Relaxed structures: Pnma NiGe(001) on R-3c Ga2O3(01-12)

3 cells of NiGe(001) on 2 of Ga2O3(01-12), with [100] along [01-1-1]; the film is strained by +0.1% and −3.0% in the plane and +1.7% along its normal. The learned potential PET-MAD placed the film on the substrate, for up to three pairs of terminations. DFT then relaxed up to 6 Å on each side of the interface, with the rest of the substrate held and the rest of the film rigid, and the same atoms of each slab alone.

The interface (40 Ga, 24 Ge, 24 Ni and 60 O atoms), relaxed in r2SCAN+rVV10:
148
Lattice="0 5.3197 0 -9.971 0 0 0 0 43.2" pbc="T T F"
O -8.208 0.865 7.08
O -3.223 0.865 7.08
O -9.237 3.525 7.081
O -4.252 3.525 7.081
Ga -7.651 2.64 7.506
Ga -2.666 2.64 7.506
Ga -9.793 5.299 7.505
Ga -4.808 5.299 7.505
O -5.942 1.434 8.07
O -0.957 1.434 8.07
O -6.517 4.095 8.069
O -1.532 4.095 8.069
Ga -7.432 0.275 8.881
Ga -2.447 0.275 8.881
Ga -5.028 2.933 8.881
Ga -0.043 2.933 8.881
O -8.258 2.186 9.313
O -3.272 2.186 9.313
O -9.186 4.846 9.312
O -4.201 4.846 9.312
O -6.71 0.429 10.666
O -1.725 0.429 10.666
O -5.751 3.087 10.666
O -0.766 3.087 10.666
Ga -7.48 2.326 11.038
Ga -2.495 2.326 11.038
Ga -9.968 4.985 11.036
Ga -4.983 4.985 11.036
O -8.991 1.133 11.794
O -4.005 1.133 11.794
O -8.458 3.793 11.794
O -3.473 3.793 11.794
Ga -4.986 2.605 12.559
Ga 0 2.605 12.559
Ga -7.478 5.265 12.559
Ga -2.493 5.265 12.559
O -6.722 1.842 12.896
O -1.736 1.842 12.896
O -5.742 4.502 12.896
O -0.756 4.502 12.896
O -8.235 0.101 14.324
O -3.249 0.101 14.324
O -9.215 2.76 14.324
O -4.229 2.76 14.324
Ga -7.478 1.997 14.661
Ga -2.493 1.997 14.661
Ga -4.986 4.657 14.661
Ga 0 4.657 14.661
O -5.966 0.809 15.425
O -0.98 0.809 15.425
O -6.498 3.469 15.425
O -1.513 3.469 15.425
Ga -4.986 2.281 16.19
Ga 0 2.281 16.19
Ga -7.478 4.941 16.19
Ga -2.493 4.941 16.19
O -8.235 1.518 16.527
O -3.249 1.518 16.527
O -9.215 4.178 16.527
O -4.229 4.178 16.527
O -5.742 2.437 17.955
O -0.756 2.437 17.955
O -6.722 5.097 17.955
O -1.736 5.097 17.955
Ga -7.478 1.674 18.292
Ga -2.493 1.674 18.292
Ga -4.986 4.333 18.292
Ga 0 4.333 18.292
O -8.984 0.488 19.033
O -8.445 3.157 19.021
O -4.004 0.476 19.059
O -3.471 3.144 19.064
Ga -4.993 1.931 19.803
Ga -9.968 1.95 19.78
Ga -7.495 4.623 19.818
Ga -2.482 4.619 19.836
O -5.749 3.841 20.143
O -0.767 3.861 20.141
O -6.73 1.19 20.191
O -1.714 1.173 20.173
O -4.165 2.108 21.548
O -9.248 2.159 21.497
O -8.285 4.77 21.561
O -3.237 4.821 21.62
Ga -4.923 3.968 21.844
Ga -7.623 1.434 21.917
Ga -2.327 1.35 21.976
Ga -0.069 3.827 21.952
O -5.872 0.087 22.65
O -6.494 2.795 22.662
O -1.599 2.885 22.664
O -0.944 0.075 22.803
Ga -7.386 4.396 23.243
Ga -4.894 1.556 23.252
Ga -2.561 4.322 23.527
O -7.996 0.865 23.793
O -4.351 3.421 23.792
O -9.035 3.782 23.924
O -3.32 0.794 23.955
Ga -9.814 0.563 24.255
Ge -8.758 2.997 25.57
Ge -5.042 3.143 25.551
Ge -1.814 3.161 25.578
Ni -6.852 1.5 25.979
Ni -3.418 1.389 26.068
Ni -0.348 1.475 26.277
Ni -6.93 4.036 26.615
Ni -3.498 4.015 26.999
Ni -0.227 4.079 27.046
Ge -5.22 0.277 27.224
Ge -8.488 0.357 27.366
Ge -1.916 0.327 27.519
Ge -6.868 2.388 28.279
Ge -3.576 2.292 28.423
Ge -0.223 2.341 28.526
Ni -5.261 4.004 29.047
Ni -8.491 4.008 29.086
Ni -1.905 3.972 29.151
Ni -8.439 1.331 29.722
Ni -5.287 1.329 29.684
Ni -1.926 1.294 29.796
Ge -6.864 5.001 30.445
Ge -3.613 5.022 30.413
Ge -0.196 5.043 30.401
Ge -8.541 2.982 31.36
Ge -5.217 2.982 31.36
Ge -1.893 2.982 31.36
Ni -6.877 1.372 32.041
Ni -3.554 1.372 32.041
Ni -0.23 1.372 32.041
Ni -6.879 4.012 32.688
Ni -3.555 4.012 32.688
Ni -0.231 4.012 32.688
Ge -8.539 0.301 33.332
Ge -5.215 0.301 33.332
Ge -1.892 0.301 33.332
Ge -6.877 2.376 34.36
Ge -3.553 2.376 34.36
Ge -0.229 2.376 34.36
Ni -8.538 3.967 34.945
Ni -5.215 3.967 34.945
Ni -1.891 3.967 34.945
Ni -8.539 1.241 35.545
Ni -5.215 1.241 35.545
Ni -1.892 1.241 35.545
Ge -6.875 5.047 36.166
Ge -3.551 5.047 36.166
Ge -0.228 5.047 36.166

The strained slab of Pnma NiGe(001) alone (24 Ge and 24 Ni atoms), relaxed in r2SCAN+rVV10:
48
Lattice="0 5.3197 0 -9.971 0 0 0 0 24" pbc="T T F"
Ge -5.214 3.052 6.562
Ge -8.517 3.097 6.677
Ge -1.908 3.079 6.676
Ni -6.866 1.537 7.391
Ni -3.568 1.535 7.388
Ni -0.218 1.54 7.402
Ni -6.799 4.075 7.963
Ni -3.619 4.077 7.957
Ni -0.234 4.075 7.983
Ge -8.521 0.345 8.502
Ge -1.902 0.356 8.501
Ge -5.214 0.404 8.569
Ge -6.875 2.44 9.577
Ge -3.551 2.442 9.573
Ge -0.228 2.433 9.58
Ni -8.533 4.064 10.232
Ni -5.212 4.063 10.242
Ni -1.894 4.066 10.229
Ni -8.537 1.39 10.897
Ni -5.211 1.388 10.902
Ni -1.891 1.391 10.896
Ge -6.877 5.101 11.561
Ge -3.548 5.101 11.562
Ge -0.229 5.101 11.554
Ge -8.538 3.057 12.503
Ge -5.214 3.057 12.503
Ge -1.89 3.057 12.503
Ni -6.874 1.447 13.184
Ni -3.55 1.447 13.184
Ni -0.227 1.447 13.184
Ni -6.875 4.086 13.832
Ni -3.552 4.086 13.832
Ni -0.228 4.086 13.832
Ge -8.536 0.376 14.475
Ge -5.212 0.376 14.475
Ge -1.888 0.376 14.475
Ge -6.873 2.451 15.504
Ge -3.55 2.451 15.504
Ge -0.226 2.451 15.504
Ni -8.535 4.042 16.088
Ni -5.212 4.042 16.088
Ni -1.888 4.042 16.088
Ni -8.536 1.316 16.688
Ni -5.212 1.316 16.688
Ni -1.888 1.316 16.688
Ge -6.872 5.122 17.31
Ge -3.548 5.122 17.31
Ge -0.225 5.122 17.31
